Relaxed crystal structures

CaMgTe2 (Fd-3m), relaxed in r2SCAN+rVV10:
{"group": "Fd-3m", "origin": 2, "cell": {"a": 12.277}, "sites": [["Ca", "16c", 0, 0, 0], ["Mg", "16d", 0.5, 0.5, 0.5], ["Te", "32e", 0.2564, 0.2564, 0.2564]]}

SrMgTe2 (R-3m), relaxed in r2SCAN+rVV10:
{"group": "R-3m", "cell": {"a": 4.443, "c": 21.937}, "sites": [["Sr", "3a", 0, 0, 0], ["Mg", "3b", 0, 0, 0.5], ["Te", "6c", 0, 0, 0.2395]]}

SrMgTe2 (P-3m1), relaxed in r2SCAN+rVV10:
{"group": "P-3m1", "cell": {"a": 4.394, "c": 7.489}, "sites": [["Sr", "1a", 0, 0, 0], ["Mg", "1b", 0, 0, 0.5], ["Te", "2d", "1/3", "2/3", 0.282]]}

SrMgTe2 (I4/mcm), relaxed in r2SCAN+rVV10:
{"group": "I4/mcm", "cell": {"a": 8.062, "c": 7.511}, "sites": [["Sr", "4a", 0, 0, 0.25], ["Mg", "4b", 0, 0.5, 0.25], ["Te", "8h", 0.1854, 0.6854, 0]]}

SrMgTe2 (P2/m), relaxed in r2SCAN+rVV10:
{"group": "P2/m", "cell": {"a": 8.109, "b": 4.564, "c": 7.658, "beta": 93.57}, "sites": [["Sr", "1b", 0, 0.5, 0], ["Sr", "1d", 0.5, 0, 0], ["Mg", "2m", 0.1859, 0, 0.3912], ["Te", "2m", 0.1485, 0, 0.7463], ["Te", "2n", 0.3443, 0.5, 0.2605]]}

SrMgTe2 (Pnma), relaxed in r2SCAN+rVV10:
{"group": "Pnma", "cell": {"a": 7.854, "b": 4.444, "c": 14.821}, "sites": [["Sr", "4c", 0.1205, 0.25, 0.1444], ["Mg", "4c", 0.41, 0.25, 0.8956], ["Te", "4c", 0.1249, 0.25, 0.7534], ["Te", "4c", 0.2362, 0.25, 0.4831]]}

SrMgTe2 (R-3m), relaxed in r2SCAN:
{"group": "R-3m", "cell": {"a": 4.467, "c": 22.034}, "sites": [["Sr", "3a", 0, 0, 0], ["Mg", "3b", 0, 0, 0.5], ["Te", "6c", 0, 0, 0.2395]]}
